Relaxed structures: F-43m TiPtGe(100) on F-43m ZnTe(100)

2 cells of TiPtGe(100) on 2 of ZnTe(100), with [001] along [001]; the film is strained by +2.5% and +2.5% in the plane and −2.6% along its normal. The learned potential PET-MAD placed the film on the substrate, for up to three pairs of terminations. DFT then relaxed up to 6 Å on each side of the interface, with the rest of the substrate held and the rest of the film rigid, and the same atoms of each slab alone.

The interface (16 Ge, 16 Pt, 12 Te, 16 Ti and 12 Zn atoms), relaxed in r2SCAN+rVV10:
72
Lattice="4.303 4.303 0 -4.303 4.303 0 0 0 53.76" pbc="T T F"
Zn -0.003 0.005 7.127
Te 0.002 2.439 7.175
Te 0.004 6.177 7.171
Zn -2.15 2.154 8.766
Zn -2.147 6.455 8.764
Te -2.165 4.304 10.302
Te 2.165 4.303 10.301
Zn 0 0 11.826
Zn 0 4.303 11.826
Te 0 2.151 13.348
Te 0 6.455 13.348
Zn -2.151 2.151 14.869
Zn 2.151 2.151 14.869
Te -2.151 4.303 16.39
Te 2.151 4.303 16.39
Zn 0 0 17.912
Zn 0 4.303 17.912
Te 0 2.148 19.435
Te 0 6.457 19.434
Zn -2.151 6.451 20.957
Zn 2.152 6.451 20.957
Te -2.19 4.299 22.451
Te 2.195 4.299 22.451
Zn 0.003 4.298 23.869
Pt 0.003 8.601 24.198
Ge 0.004 2.196 25.392
Ge 0.004 6.4 25.391
Ti -2.142 4.298 25.461
Ti 2.148 4.298 25.461
Pt -2.148 6.449 26.89
Pt 2.155 6.45 26.89
Ti 0.004 2.154 28.314
Ge -2.147 4.298 28.324
Ge 2.154 4.298 28.324
Ti 0.004 6.442 28.314
Pt 0.004 4.298 29.751
Pt 0.004 8.601 29.751
Ge 0.004 2.147 31.197
Ti -2.148 4.298 31.197
Ti 2.155 4.298 31.197
Ge 0.004 6.45 31.197
Pt -2.148 6.45 32.642
Pt 2.155 6.45 32.642
Ti 0.004 2.147 34.089
Ge -2.148 4.298 34.089
Ge 2.155 4.298 34.089
Ti 0.004 6.45 34.089
Pt 0.004 4.298 35.534
Pt 0.004 8.601 35.534
Ge 0.004 2.147 36.98
Ti -2.148 4.298 36.98
Ti 2.155 4.298 36.98
Ge 0.004 6.45 36.98
Pt -2.148 6.45 38.426
Pt 2.155 6.45 38.426
Ti 0.004 2.147 39.872
Ge -2.148 4.298 39.872
Ge 2.155 4.298 39.872
Ti 0.004 6.45 39.872
Pt 0.004 4.298 41.318
Pt 0.004 8.601 41.318
Ge 0.007 2.149 42.739
Ge 0.007 6.446 42.739
Ti -2.156 4.302 42.767
Ti 2.168 4.302 42.765
Pt -2.146 2.15 44.168
Pt -2.148 6.454 44.169
Ti 0.006 1.959 45.581
Ti 0.007 6.642 45.578
Ge -2.27 4.303 45.718
Ge 2.288 4.302 45.712
Pt 0.009 4.304 46.625

The strained slab of F-43m TiPtGe(100) alone (16 Ge, 16 Pt and 16 Ti atoms), relaxed in r2SCAN+rVV10:
48
Lattice="4.303 4.303 0 -4.303 4.303 0 0 0 35.84" pbc="T T F"
Pt 0.005 8.599 6.809
Ge 0.007 2.298 7.751
Ge 0.007 6.296 7.751
Ti -1.98 4.299 7.86
Ti 1.994 4.298 7.86
Pt -2.145 2.147 9.299
Pt -2.145 6.449 9.299
Ti 0.007 2.155 10.701
Ge -2.143 4.298 10.71
Ge 2.158 4.298 10.71
Ti 0.007 6.444 10.702
Pt -4.295 4.3 12.139
Pt 0.008 4.3 12.139
Ge 0.008 2.149 13.585
Ti -2.144 4.3 13.585
Ti 2.159 4.3 13.585
Ge 0.008 6.452 13.585
Pt -2.144 2.149 15.031
Pt -2.144 6.452 15.031
Ti 0.008 2.149 16.477
Ge -2.144 4.3 16.477
Ge 2.159 4.3 16.477
Ti 0.008 6.452 16.477
Pt -4.295 4.3 17.923
Pt 0.008 4.3 17.923
Ge 0.008 2.149 19.369
Ti -2.144 4.3 19.369
Ti 2.159 4.3 19.369
Ge 0.008 6.452 19.369
Pt -2.144 2.149 20.815
Pt -2.144 6.452 20.815
Ti 0.008 2.149 22.261
Ge -2.144 4.3 22.261
Ge 2.159 4.3 22.261
Ti 0.008 6.452 22.261
Pt -4.295 4.3 23.707
Pt 0.008 4.3 23.707
Ge 0.011 2.151 25.128
Ge 0.011 6.448 25.127
Ti -2.152 4.304 25.156
Ti 2.172 4.304 25.153
Pt -2.142 2.152 26.556
Pt -2.143 6.455 26.557
Ti 0.01 1.961 27.969
Ti 0.011 6.644 27.966
Ge -2.266 4.305 28.106
Ge 2.292 4.304 28.1
Pt 0.013 4.306 29.013

The interface (16 Ge, 16 Pt, 12 Te, 16 Ti and 12 Zn atoms), relaxed in r2SCAN+rVV10:
72
Lattice="4.303 4.303 0 -4.303 4.303 0 0 0 56" pbc="T T F"
Te 0.006 6.438 7.327
Zn -1.569 6.461 9.254
Zn 1.576 6.464 9.259
Te -2.152 4.312 10.65
Te 2.153 4.307 10.648
Zn 0 0.021 12.188
Zn 0.001 4.281 12.186
Te 0 2.151 13.7
Te 0 6.455 13.7
Zn -2.151 2.151 15.221
Zn 2.151 2.151 15.221
Te -2.151 4.303 16.742
Te 2.151 4.303 16.742
Zn 0 0 18.264
Zn 0 4.303 18.264
Te 0 2.151 19.785
Te 0 6.455 19.785
Zn -2.121 2.151 21.303
Zn 2.121 2.151 21.302
Te -2.15 4.302 22.837
Te 2.155 4.301 22.837
Zn 0.004 5.019 24.221
Zn 0.004 7.874 24.217
Te -0.006 2.161 25.771
Pt -0.007 6.45 26.218
Ge -0.01 4.393 27.522
Ti -2.134 6.446 27.495
Ti 2.119 6.446 27.491
Ge -0.01 8.504 27.525
Pt -2.159 4.292 28.924
Pt 2.14 4.293 28.924
Ti -0.009 4.279 30.395
Ti 4.294 4.307 30.395
Ge -2.158 6.445 30.384
Ge 2.14 6.445 30.384
Pt -0.009 2.142 31.824
Pt -0.009 6.445 31.824
Ti 2.142 2.142 33.27
Ge -0.009 4.294 33.27
Ge 4.294 4.294 33.27
Ti 2.142 6.445 33.27
Pt -2.161 4.294 34.716
Pt 2.142 4.294 34.716
Ge 2.142 2.142 36.161
Ti -0.009 4.294 36.161
Ti 4.294 4.294 36.161
Ge 2.142 6.445 36.161
Pt -0.009 2.142 37.607
Pt -0.009 6.445 37.607
Ti 2.142 2.142 39.053
Ge -0.009 4.294 39.053
Ge 4.294 4.294 39.053
Ti 2.142 6.445 39.053
Pt -2.161 4.294 40.499
Pt 2.142 4.294 40.499
Ge 2.142 2.142 41.945
Ti -0.009 4.294 41.945
Ti 4.294 4.294 41.945
Ge 2.142 6.445 41.945
Pt -0.009 2.142 43.391
Pt -0.009 6.445 43.391
Ge -0.006 4.29 44.812
Ti -2.148 6.449 44.838
Ti 2.134 6.449 44.84
Ge -0.006 8.599 44.812
Pt -2.161 4.298 46.242
Pt 2.144 4.298 46.241
Ti -0.006 4.486 47.651
Ti -0.007 8.409 47.654
Ge -2.028 6.449 47.785
Ge 2.02 6.45 47.791
Pt -0.004 2.148 48.698
